Relaxed structures from a DFT study of Co on Al's site in AlAs (F-43m)

They can include metastable forms and reference structures, such as a clean host or a free molecule. Learned potentials proposed many of the starting structures, and made any amorphous part.

A periodic cell (107 Al, 108 As and 1 Co atoms, net moment 2 μB), relaxed in HSE06:
216
Lattice="0 0 17.0359 0 17.0361 0 -17.0361 0 0" pbc="T T T"
Al -14.224 2.813 0.021
Al -8.52 2.838 0.001
Al -11.364 5.672 0.002
Al -5.683 5.683 0
Al -0.005 5.674 0.004
Al -14.198 8.516 0.001
Al -8.517 8.519 -0.001
Al -11.353 11.353 0
Al -8.52 14.197 -0.002
Al -11.363 17.032 0.005
As -15.653 1.384 1.439
As -9.94 1.419 1.42
As -4.265 1.434 1.412
As -12.787 4.25 1.423
As -7.102 4.262 1.419
As -1.422 4.255 1.422
As -15.617 7.096 1.42
As -9.939 7.097 1.419
As -4.259 7.099 1.42
As -12.774 9.934 1.419
As -7.093 9.944 1.417
As -1.416 9.936 1.416
As -15.602 12.769 1.413
As -9.937 12.777 1.42
As -4.245 12.791 1.413
As -12.782 15.614 1.422
As -7.1 15.62 1.416
As -1.417 15.616 1.42
Al -14.193 0.017 2.838
Al -8.52 0.002 2.839
Al -2.828 0.041 2.828
Al -17.019 2.845 2.839
Al -11.358 2.839 2.842
Al -5.682 2.845 2.84
Al -14.197 5.679 2.842
Al -8.518 5.681 2.84
Al -2.837 5.678 2.837
Al -11.355 8.518 2.84
Al -5.675 8.522 2.836
Al 0.002 8.516 2.839
Al -14.19 11.353 2.84
Al -8.514 11.361 2.836
Al -2.83 11.363 2.83
Al -16.995 14.206 2.83
Al -11.359 14.199 2.837
Al -5.673 14.207 2.829
As -1.413 12.79 4.246
As -4.245 15.624 4.245
As -12.769 1.421 4.268
As -7.1 1.423 4.258
As -1.412 1.434 4.266
As -15.615 4.268 4.269
As -9.937 4.261 4.26
As -4.26 4.262 4.26
As -12.775 7.099 4.26
As -7.096 7.103 4.257
As -1.42 7.099 4.259
As -15.614 9.936 4.258
As -9.933 9.94 4.257
As -4.254 9.946 4.253
As -12.774 12.776 4.26
As -7.09 12.783 4.253
As -15.603 15.623 4.267
As -9.937 15.616 4.259
Al -17.034 0.002 5.679
Al -11.354 0 5.683
Al -5.673 0.009 5.673
Al -14.195 2.841 5.68
Al -8.519 2.841 5.681
Al -2.84 2.846 5.683
Al -11.357 5.679 5.681
Al -5.678 5.682 5.678
Al 0 5.683 5.683
Al -14.195 8.517 5.681
Al -8.516 8.52 5.678
Al -2.837 8.522 5.675
Al -17.027 11.363 5.673
Al -11.354 11.358 5.678
Al -5.674 11.362 5.674
Al -14.19 14.196 5.683
Al -8.514 14.2 5.675
Al -2.83 14.206 5.673
As -15.615 1.421 7.1
As -9.937 1.421 7.102
As -4.258 1.423 7.1
As -12.777 4.259 7.103
As -7.099 4.262 7.098
As -1.419 4.262 7.102
As -15.615 7.099 7.102
As -9.937 7.1 7.099
As -4.258 7.103 7.096
As -12.774 9.938 7.099
As -7.095 9.941 7.095
As -1.417 9.943 7.093
As -15.614 12.778 7.1
As -9.933 12.779 7.096
As -4.254 12.783 7.091
As -12.774 15.617 7.102
As -7.093 15.619 7.092
As -1.416 15.62 7.1
Al -14.198 -0.001 8.52
Al -8.517 0.001 8.517
Al -2.839 0.002 8.52
Al -11.361 2.838 8.523
Al -5.681 2.841 8.519
Al -0.001 2.838 8.52
Al -14.198 5.676 8.523
Al -8.52 5.679 8.519
Al -2.84 5.681 8.518
Al -11.357 8.516 8.52
Al -5.678 8.52 8.516
Al 0.001 8.519 8.517
Al -14.195 11.355 8.519
Al -8.516 11.358 8.516
Al -2.837 11.361 8.514
Al -11.355 14.196 8.518
Al -5.675 14.2 8.514
Al 0.002 14.197 8.52
As -12.782 1.418 9.944
As -7.103 1.421 9.937
As -1.42 1.42 9.94
As -15.618 4.254 9.944
As -9.941 4.258 9.94
As -4.261 4.262 9.937
As -12.778 7.096 9.94
As -7.099 7.1 9.936
As -1.419 7.098 9.939
As -15.615 9.934 9.937
As -9.937 9.938 9.936
As -4.258 9.94 9.933
As -12.775 12.776 9.937
As -7.096 12.779 9.933
As -1.42 12.777 9.937
As -15.617 15.616 9.94
As -9.939 15.617 9.939
As -4.259 15.617 9.937
Al -5.683 0 11.353
Al -14.206 2.83 11.369
Al -8.523 2.838 11.36
Al -2.843 2.84 11.357
Al -11.362 5.674 11.362
Al -5.681 5.679 11.357
Al -0.003 5.673 11.363
Al -14.198 8.513 11.36
Al -8.52 8.517 11.357
Al -2.84 8.518 11.355
Al -11.357 11.355 11.357
Al -5.678 11.358 11.354
Al 0 11.353 11.353
Al -14.197 14.194 11.358
Al -8.518 14.196 11.355
Al -2.837 14.199 11.358
Al -11.364 17.034 11.364
Al -0.005 17.032 11.362
As -15.628 1.409 12.793
As -9.944 1.418 12.782
As -4.268 1.421 12.768
As -12.784 4.252 12.784
As -7.103 4.259 12.777
As -1.423 4.251 12.785
As -15.618 7.092 12.782
As -9.941 7.096 12.777
As -4.261 7.1 12.774
As -12.777 9.933 12.777
As -7.099 9.938 12.774
As -1.419 9.934 12.774
As -15.615 12.767 12.768
As -9.937 12.776 12.775
As -4.26 12.777 12.774
As -12.787 15.613 12.786
As -7.102 15.617 12.774
As -1.422 15.614 12.781
Al -8.52 -0.001 14.198
Al -2.837 0.018 14.192
Al -11.37 2.83 14.206
Al -5.68 2.841 14.195
Al -0.023 2.815 14.221
Al -14.206 5.667 14.206
Al -8.523 5.675 14.198
Al -2.843 5.679 14.196
Al -11.361 8.513 14.198
Al -5.681 8.517 14.195
Al -0.001 8.516 14.198
Al -14.195 11.356 14.195
Al -8.519 11.355 14.195
Al -2.84 11.354 14.19
Al -17.019 14.197 14.191
Al -11.358 14.194 14.197
Al -5.682 14.196 14.191
Al -14.224 17.015 14.223
As -12.795 1.409 15.627
As -7.099 1.421 15.615
As -15.628 4.243 15.627
As -9.944 4.254 15.618
As -4.269 4.268 15.615
As -12.782 7.092 15.618
As -7.103 7.099 15.615
As -1.42 7.096 15.616
As -15.615 9.936 15.615
As -9.937 9.934 15.615
As -4.258 9.936 15.613
As -12.769 12.768 15.615
As -7.1 12.778 15.613
As -1.412 12.77 15.602
As -9.94 15.616 15.617
As -4.265 15.624 15.602
As -1.437 1.386 15.651
As -15.653 15.597 15.652
Co -17.02 0.017 17.019
Al -5.678 0.002 17.034
Al -2.838 2.845 17.018
Al -2.839 8.516 17.034
Al -17.034 11.357 17.034
Al -5.673 11.363 17.027
Al -14.193 14.198 17.019
Al -2.827 14.208 16.995

The perfect supercell (108 Al and 108 As atoms), relaxed in HSE06:
216
Lattice="0 0 17.0359 0 17.0361 0 -17.0361 0 0" pbc="T T T"
Al -11.357 0 0
Al -5.679 0 0
Al 0 0 0
Al -14.197 2.839 0
Al -8.518 2.839 0
Al -2.839 2.839 0
Al -11.357 5.679 0
Al -5.679 5.679 0
Al 0 5.679 0
Al -14.197 8.518 0
Al -8.518 8.518 0
Al -2.839 8.518 0
Al -11.357 11.357 0
Al -5.679 11.357 0
Al 0 11.357 0
Al -14.197 14.197 0
Al -8.518 14.197 0
Al -2.839 14.197 0
As -15.616 1.42 1.42
As -9.938 1.42 1.42
As -4.259 1.42 1.42
As -12.777 4.259 1.42
As -7.098 4.259 1.42
As -1.42 4.259 1.42
As -15.616 7.098 1.42
As -9.938 7.098 1.42
As -4.259 7.098 1.42
As -12.777 9.938 1.42
As -7.098 9.938 1.42
As -1.42 9.938 1.42
As -15.616 12.777 1.42
As -9.938 12.777 1.42
As -4.259 12.777 1.42
As -12.777 15.616 1.42
As -7.098 15.616 1.42
As -1.42 15.616 1.42
Al -14.197 0 2.839
Al -8.518 0 2.839
Al -2.839 0 2.839
Al -11.357 2.839 2.839
Al -5.679 2.839 2.839
Al 0 2.839 2.839
Al -14.197 5.679 2.839
Al -8.518 5.679 2.839
Al -2.839 5.679 2.839
Al -11.357 8.518 2.839
Al -5.679 8.518 2.839
Al 0 8.518 2.839
Al -14.197 11.357 2.839
Al -8.518 11.357 2.839
Al -2.839 11.357 2.839
Al -11.357 14.197 2.839
Al -5.679 14.197 2.839
Al 0 14.197 2.839
As -12.777 1.42 4.259
As -7.098 1.42 4.259
As -1.42 1.42 4.259
As -15.616 4.259 4.259
As -9.938 4.259 4.259
As -4.259 4.259 4.259
As -12.777 7.098 4.259
As -7.098 7.098 4.259
As -1.42 7.098 4.259
As -15.616 9.938 4.259
As -9.938 9.938 4.259
As -4.259 9.938 4.259
As -12.777 12.777 4.259
As -7.098 12.777 4.259
As -1.42 12.777 4.259
As -15.616 15.616 4.259
As -9.938 15.616 4.259
As -4.259 15.616 4.259
Al -11.357 0 5.679
Al -5.679 0 5.679
Al 0 0 5.679
Al -14.197 2.839 5.679
Al -8.518 2.839 5.679
Al -2.839 2.839 5.679
Al -11.357 5.679 5.679
Al -5.679 5.679 5.679
Al 0 5.679 5.679
Al -14.197 8.518 5.679
Al -8.518 8.518 5.679
Al -2.839 8.518 5.679
Al -11.357 11.357 5.679
Al -5.679 11.357 5.679
Al 0 11.357 5.679
Al -14.197 14.197 5.679
Al -8.518 14.197 5.679
Al -2.839 14.197 5.679
As -15.616 1.42 7.098
As -9.938 1.42 7.098
As -4.259 1.42 7.098
As -12.777 4.259 7.098
As -7.098 4.259 7.098
As -1.42 4.259 7.098
As -15.616 7.098 7.098
As -9.938 7.098 7.098
As -4.259 7.098 7.098
As -12.777 9.938 7.098
As -7.098 9.938 7.098
As -1.42 9.938 7.098
As -15.616 12.777 7.098
As -9.938 12.777 7.098
As -4.259 12.777 7.098
As -12.777 15.616 7.098
As -7.098 15.616 7.098
As -1.42 15.616 7.098
Al -14.197 0 8.518
Al -8.518 0 8.518
Al -2.839 0 8.518
Al -11.357 2.839 8.518
Al -5.679 2.839 8.518
Al 0 2.839 8.518
Al -14.197 5.679 8.518
Al -8.518 5.679 8.518
Al -2.839 5.679 8.518
Al -11.357 8.518 8.518
Al -5.679 8.518 8.518
Al 0 8.518 8.518
Al -14.197 11.357 8.518
Al -8.518 11.357 8.518
Al -2.839 11.357 8.518
Al -11.357 14.197 8.518
Al -5.679 14.197 8.518
Al 0 14.197 8.518
As -12.777 1.42 9.938
As -7.098 1.42 9.938
As -1.42 1.42 9.938
As -15.616 4.259 9.938
As -9.938 4.259 9.938
As -4.259 4.259 9.938
As -12.777 7.098 9.938
As -7.098 7.098 9.938
As -1.42 7.098 9.938
As -15.616 9.938 9.938
As -9.938 9.938 9.938
As -4.259 9.938 9.938
As -12.777 12.777 9.938
As -7.098 12.777 9.938
As -1.42 12.777 9.938
As -15.616 15.616 9.938
As -9.938 15.616 9.938
As -4.259 15.616 9.938
Al -11.357 0 11.357
Al -5.679 0 11.357
Al 0 0 11.357
Al -14.197 2.839 11.357
Al -8.518 2.839 11.357
Al -2.839 2.839 11.357
Al -11.357 5.679 11.357
Al -5.679 5.679 11.357
Al 0 5.679 11.357
Al -14.197 8.518 11.357
Al -8.518 8.518 11.357
Al -2.839 8.518 11.357
Al -11.357 11.357 11.357
Al -5.679 11.357 11.357
Al 0 11.357 11.357
Al -14.197 14.197 11.357
Al -8.518 14.197 11.357
Al -2.839 14.197 11.357
As -15.616 1.42 12.777
As -9.938 1.42 12.777
As -4.259 1.42 12.777
As -12.777 4.259 12.777
As -7.098 4.259 12.777
As -1.42 4.259 12.777
As -15.616 7.098 12.777
As -9.938 7.098 12.777
As -4.259 7.098 12.777
As -12.777 9.938 12.777
As -7.098 9.938 12.777
As -1.42 9.938 12.777
As -15.616 12.777 12.777
As -9.938 12.777 12.777
As -4.259 12.777 12.777
As -12.777 15.616 12.777
As -7.098 15.616 12.777
As -1.42 15.616 12.777
Al -14.197 0 14.197
Al -8.518 0 14.197
Al -2.839 0 14.197
Al -11.357 2.839 14.197
Al -5.679 2.839 14.197
Al 0 2.839 14.197
Al -14.197 5.679 14.197
Al -8.518 5.679 14.197
Al -2.839 5.679 14.197
Al -11.357 8.518 14.197
Al -5.679 8.518 14.197
Al 0 8.518 14.197
Al -14.197 11.357 14.197
Al -8.518 11.357 14.197
Al -2.839 11.357 14.197
Al -11.357 14.197 14.197
Al -5.679 14.197 14.197
Al 0 14.197 14.197
As -12.777 1.42 15.616
As -7.098 1.42 15.616
As -1.42 1.42 15.616
As -15.616 4.259 15.616
As -9.938 4.259 15.616
As -4.259 4.259 15.616
As -12.777 7.098 15.616
As -7.098 7.098 15.616
As -1.42 7.098 15.616
As -15.616 9.938 15.616
As -9.938 9.938 15.616
As -4.259 9.938 15.616
As -12.777 12.777 15.616
As -7.098 12.777 15.616
As -1.42 12.777 15.616
As -15.616 15.616 15.616
As -9.938 15.616 15.616
As -4.259 15.616 15.616

A periodic cell (107 Al, 108 As and 1 Co atoms, charge -1, net moment 3 μB), relaxed in HSE06:
216
Lattice="0 0 17.0359 0 17.0361 0 -17.0361 0 0" pbc="T T T"
Al -11.37 0 0
Al -5.667 0 0
Co 0 0 0
Al -14.212 2.825 0.026
Al -8.518 2.837 0
Al -11.357 5.68 0.002
Al -5.679 5.679 -0.002
Al 0 5.667 0
Al -14.199 8.518 0
Al -8.518 8.518 0
Al -2.837 8.518 0
Al -11.357 11.357 -0.002
Al -5.679 11.357 0.002
Al 0 11.37 0
Al -8.518 14.199 0
Al -2.824 14.212 0.026
As -15.627 1.41 1.409
As -9.94 1.419 1.419
As -4.249 1.419 1.419
As -1.419 4.249 1.419
As -12.773 4.264 1.417
As -7.097 4.258 1.42
As -15.617 7.096 1.419
As -9.936 7.1 1.42
As -4.258 7.098 1.42
As -12.778 9.939 1.42
As -7.1 9.936 1.42
As -1.419 9.94 1.419
As -15.617 12.787 1.419
As -9.939 12.778 1.42
As -4.263 12.773 1.417
As -12.787 15.617 1.419
As -7.096 15.617 1.419
As -1.409 15.627 1.409
Al -14.212 0.026 2.824
Al -8.518 0 2.837
Al -17.01 2.824 2.824
Al -11.361 2.84 2.839
Al -5.671 2.832 2.832
Al -14.197 5.675 2.839
Al -8.517 5.677 2.838
Al -2.832 5.671 2.832
Al -11.359 8.519 2.838
Al -5.677 8.517 2.838
Al 0 8.518 2.837
Al -14.204 11.366 2.832
Al -8.519 11.359 2.838
Al -2.84 11.361 2.839
Al -11.366 14.204 2.832
Al -5.675 14.197 2.839
Al -0.026 14.212 2.824
Al -2.824 17.01 2.824
As -1.419 1.419 4.249
As -15.617 15.617 4.249
As -12.773 1.418 4.263
As -7.098 1.42 4.258
As -15.619 4.264 4.263
As -9.937 4.259 4.259
As -4.257 4.257 4.257
As -12.777 7.099 4.259
As -7.098 7.098 4.259
As -1.42 7.098 4.258
As -15.616 9.939 4.258
As -9.938 9.938 4.259
As -4.259 9.937 4.259
As -12.779 12.779 4.257
As -7.099 12.777 4.259
As -1.417 12.773 4.263
As -9.939 15.616 4.258
As -4.263 15.619 4.263
Al -11.357 0.002 5.679
Al -5.679 -0.002 5.679
Al 0 0 5.666
Al -14.197 2.84 5.675
Al -8.517 2.839 5.677
Al -2.832 2.832 5.671
Al -11.358 5.678 5.678
Al -5.676 5.676 5.676
Al 0.002 5.679 5.679
Al -14.198 8.519 5.677
Al -8.518 8.518 5.678
Al -2.839 8.517 5.677
Al -11.36 11.36 5.676
Al -5.678 11.358 5.678
Al -0.002 11.357 5.679
Al -14.204 14.204 5.671
Al -8.519 14.198 5.677
Al -2.84 14.197 5.675
As -15.617 1.419 7.096
As -9.936 1.42 7.1
As -4.258 1.42 7.097
As -12.777 4.259 7.099
As -7.098 4.259 7.098
As -1.42 4.258 7.097
As -15.616 7.1 7.1
As -9.938 7.099 7.098
As -4.259 7.098 7.098
As -12.777 9.938 7.098
As -7.098 9.938 7.098
As -1.42 9.936 7.1
As -15.616 12.778 7.097
As -9.938 12.777 7.098
As -4.259 12.777 7.099
As -12.778 15.616 7.097
As -7.1 15.616 7.1
As -1.419 15.617 7.096
Al -14.199 0 8.518
Al -8.518 0 8.518
Al -2.837 0 8.518
Al -11.359 2.839 8.519
Al -5.677 2.839 8.517
Al 0 2.837 8.518
Al -14.198 5.677 8.519
Al -8.518 5.678 8.518
Al -2.839 5.677 8.517
Al -11.358 8.518 8.518
Al -5.678 8.518 8.518
Al 0 8.518 8.518
Al -14.198 11.359 8.517
Al -8.518 11.358 8.518
Al -2.839 11.359 8.519
Al -11.359 14.198 8.517
Al -5.677 14.198 8.519
Al 0 14.199 8.518
As -12.778 1.42 9.939
As -7.1 1.42 9.936
As -1.419 1.419 9.94
As -15.616 4.258 9.939
As -9.938 4.259 9.938
As -4.259 4.259 9.937
As -12.777 7.098 9.938
As -7.099 7.099 9.937
As -1.42 7.1 9.936
As -15.616 9.936 9.936
As -9.938 9.938 9.937
As -4.259 9.938 9.938
As -12.777 12.777 9.937
As -7.098 12.777 9.938
As -1.42 12.778 9.939
As -15.617 15.617 9.94
As -9.936 15.616 9.936
As -4.258 15.616 9.939
Al -11.357 -0.001 11.357
Al -5.679 0.002 11.357
Al 0 0 11.369
Al -14.204 2.832 11.365
Al -8.519 2.839 11.359
Al -2.84 2.84 11.361
Al -11.36 5.676 11.36
Al -5.678 5.678 11.358
Al -0.002 5.679 11.357
Al -14.198 8.517 11.359
Al -8.518 8.518 11.358
Al -2.839 8.519 11.359
Al -11.358 11.358 11.358
Al -5.676 11.36 11.36
Al 0.002 11.357 11.357
Al -14.197 14.197 11.361
Al -8.517 14.198 11.359
Al -2.832 14.204 11.365
As -15.617 1.419 12.787
As -9.939 1.42 12.778
As -4.263 1.417 12.772
As -12.779 4.257 12.779
As -7.099 4.259 12.777
As -1.417 4.263 12.773
As -15.616 7.097 12.778
As -9.938 7.098 12.777
As -4.259 7.099 12.777
As -12.777 9.937 12.777
As -7.098 9.938 12.777
As -1.42 9.939 12.778
As -15.619 12.773 12.772
As -9.937 12.777 12.777
As -4.257 12.779 12.779
As -12.773 15.619 12.773
As -7.097 15.616 12.778
As -1.419 15.617 12.787
Al -8.518 0 14.199
Al -2.824 0.026 14.212
Al -11.366 2.833 14.204
Al -5.675 2.84 14.196
Al -0.026 2.824 14.212
Al -14.204 5.671 14.204
Al -8.519 5.677 14.197
Al -2.84 5.675 14.196
Al -11.359 8.517 14.197
Al -5.677 8.519 14.197
Al 0 8.518 14.199
Al -14.197 11.361 14.196
Al -8.517 11.359 14.197
Al -2.832 11.366 14.204
Al -17.01 14.212 14.212
Al -11.361 14.197 14.196
Al -5.671 14.204 14.204
Al -14.212 17.01 14.212
As -12.787 1.419 15.617
As -7.096 1.419 15.617
As -1.409 1.409 15.627
As -15.617 4.249 15.617
As -9.939 4.258 15.616
As -4.263 4.263 15.619
As -12.778 7.098 15.616
As -7.1 7.1 15.616
As -1.419 7.096 15.617
As -15.617 9.94 15.617
As -9.936 9.936 15.616
As -4.258 9.939 15.616
As -12.773 12.773 15.618
As -7.097 12.778 15.616
As -1.419 12.787 15.617
As -15.627 15.627 15.626
As -9.94 15.617 15.617
As -4.249 15.617 15.617
Al -2.824 2.824 17.01
Al -14.212 14.212 17.01

A periodic cell (107 Al, 108 As and 1 Co atoms, net moment 2 μB), relaxed in HSE06:
216
Lattice="0 0 17.0359 0 17.0361 0 -17.0361 0 0" pbc="T T T"
Al -5.674 0.001 0.005
Al -8.519 2.839 0.001
Al -2.837 2.847 0.026
Al -5.679 5.679 0.008
Al 0 5.686 0.001
Al -8.518 8.517 0
Al -2.841 8.521 0.002
Al -5.682 11.354 0.002
Al -0.001 11.357 -0.001
Al -8.519 14.199 0
Al -2.829 14.189 0.027
Co -17.031 17.012 0.005
As -9.94 1.418 1.417
As -4.259 1.418 1.43
As -15.658 1.458 1.376
As -12.774 4.266 1.417
As -7.1 4.258 1.422
As -1.424 4.281 1.43
As -15.616 7.104 1.42
As -9.938 7.099 1.42
As -4.264 7.104 1.423
As -12.778 9.941 1.419
As -7.104 9.937 1.422
As -1.421 9.938 1.421
As -15.622 12.783 1.413
As -9.942 12.781 1.418
As -4.267 12.767 1.425
As -12.792 15.616 1.402
As -7.097 15.616 1.421
As -1.417 15.639 1.397
Al -8.519 0 2.837
Al -11.363 2.837 2.833
Al -5.68 2.838 2.843
Al -0.009 2.848 2.838
Al -14.199 5.68 2.837
Al -8.521 5.677 2.84
Al -2.847 5.691 2.848
Al -11.36 8.52 2.838
Al -5.685 8.52 2.843
Al -0.002 8.521 2.841
Al -14.203 11.362 2.833
Al -8.523 11.361 2.839
Al -2.845 11.353 2.844
Al -11.368 14.202 2.831
Al -5.679 14.195 2.842
Al -0.028 14.199 2.819
Al -14.237 17.03 2.797
Al -2.833 17.014 2.834
As -12.802 1.417 4.233
As -15.634 15.616 4.242
As -7.101 1.419 4.261
As -1.427 1.42 4.254
As -15.619 4.265 4.261
As -9.942 4.255 4.258
As -4.262 4.261 4.262
As -12.778 7.099 4.258
As -7.102 7.096 4.262
As -1.422 7.105 4.265
As -15.618 9.941 4.258
As -9.941 9.939 4.259
As -4.264 9.935 4.265
As -12.783 12.781 4.253
As -7.103 12.777 4.261
As -1.425 12.773 4.26
As -9.944 15.617 4.253
As -4.265 15.616 4.265
Al -11.371 -0.002 5.665
Al -5.681 -0.001 5.681
Al -0.006 0.003 5.671
Al -14.204 2.837 5.673
Al -8.52 2.837 5.678
Al -2.84 2.837 5.677
Al -11.36 5.677 5.677
Al -5.681 5.677 5.682
Al -0.005 5.681 5.681
Al -14.199 8.52 5.676
Al -8.521 8.519 5.679
Al -2.843 8.519 5.685
Al -11.361 11.361 5.675
Al -5.682 11.359 5.681
Al -0.003 11.358 5.678
Al -14.206 14.202 5.667
Al -8.522 14.199 5.677
Al -2.843 14.196 5.678
As -15.619 1.418 7.096
As -9.944 1.416 7.092
As -4.259 1.419 7.099
As -12.778 4.255 7.094
As -7.099 4.255 7.101
As -1.421 4.257 7.099
As -15.616 7.098 7.098
As -9.939 7.096 7.098
As -4.26 7.095 7.104
As -12.778 9.939 7.095
As -7.1 9.936 7.1
As -1.421 9.938 7.102
As -15.619 12.781 7.094
As -9.94 12.778 7.096
As -4.26 12.777 7.101
As -12.784 15.617 7.092
As -7.101 15.616 7.1
As -1.42 15.617 7.096
Al -14.199 0 8.517
Al -8.518 -0.001 8.518
Al -2.837 -0.001 8.518
Al -11.358 2.837 8.516
Al -5.676 2.836 8.521
Al 0 2.838 8.517
Al -14.196 5.676 8.515
Al -8.518 5.677 8.519
Al -2.838 5.675 8.522
Al -11.357 8.518 8.515
Al -5.679 8.518 8.521
Al 0 8.517 8.518
Al -14.197 11.361 8.513
Al -8.519 11.358 8.517
Al -2.84 11.359 8.521
Al -11.359 14.199 8.513
Al -5.678 14.198 8.521
Al 0 14.2 8.517
As -12.776 1.419 9.936
As -7.09 1.416 9.945
As -1.416 1.416 9.939
As -15.614 4.257 9.936
As -9.935 4.255 9.937
As -4.255 4.253 9.945
As -12.775 7.096 9.933
As -7.096 7.095 9.94
As -1.419 7.096 9.94
As -15.615 9.938 9.932
As -9.936 9.936 9.936
As -4.258 9.937 9.94
As -12.776 12.778 9.933
As -7.097 12.777 9.939
As -1.418 12.779 9.939
As -15.615 15.616 9.939
As -9.936 15.616 9.935
As -4.254 15.616 9.942
Al -17.031 0.001 11.363
Al -11.355 -0.001 11.355
Al -14.194 2.838 11.357
Al -8.515 2.836 11.359
Al -2.829 2.833 11.365
Al -17.029 5.678 11.358
Al -11.354 5.677 11.355
Al -5.675 5.675 11.36
Al -14.193 8.52 11.351
Al -8.515 8.517 11.357
Al -2.837 8.517 11.36
Al -17.034 11.355 11.354
Al -11.355 11.359 11.354
Al -5.676 11.358 11.36
Al -14.194 14.195 11.358
Al -8.515 14.198 11.357
Al -2.833 14.198 11.364
Al -5.665 17.031 11.371
As -15.606 1.417 12.779
As -9.936 1.419 12.776
As -4.232 1.414 12.804
As -12.774 4.261 12.774
As -7.091 4.253 12.78
As -1.415 4.259 12.782
As -15.613 7.104 12.772
As -9.933 7.095 12.775
As -4.256 7.096 12.779
As -12.771 9.935 12.771
As -7.096 9.937 12.778
As -1.419 9.939 12.777
As -15.612 12.768 12.77
As -9.934 12.777 12.775
As -4.256 12.778 12.78
As -12.771 15.616 12.771
As -7.095 15.616 12.782
As -1.403 15.609 12.786
Al -8.519 -0.001 14.198
Al -17.01 2.845 14.202
Al -11.358 2.837 14.196
Al -5.672 2.833 14.206
Al -14.188 5.69 14.189
Al -8.514 5.675 14.197
Al -2.834 5.679 14.202
Al -17.034 8.521 14.195
Al -11.351 8.519 14.193
Al -5.676 8.517 14.199
Al -14.192 11.353 14.191
Al -8.515 11.359 14.196
Al -2.835 11.359 14.201
Al -17.009 14.19 14.209
Al -11.358 14.195 14.193
Al -5.673 14.197 14.202
Al -14.201 17.013 14.204
Al -2.804 17.01 14.234
As -12.781 1.421 15.609
As -7.098 1.417 15.62
As -1.391 1.453 15.648
As -15.606 4.281 15.612
As -9.937 4.258 15.615
As -4.256 4.26 15.621
As -12.771 7.105 15.614
As -7.096 7.096 15.617
As -1.419 7.104 15.617
As -15.615 9.938 15.615
As -9.933 9.938 15.615
As -4.259 9.939 15.617
As -12.774 12.772 15.611
As -7.097 12.778 15.618
As -1.418 12.779 15.619
As -15.635 15.638 15.623
As -9.94 15.617 15.615
As -4.251 15.608 15.633
Al -11.364 0.003 17.03
Al -14.195 2.849 17.027
Al -11.354 5.682 17.031
Al -14.195 8.521 17.034
Al -11.357 11.357 17.033
Al -14.214 14.198 17.007
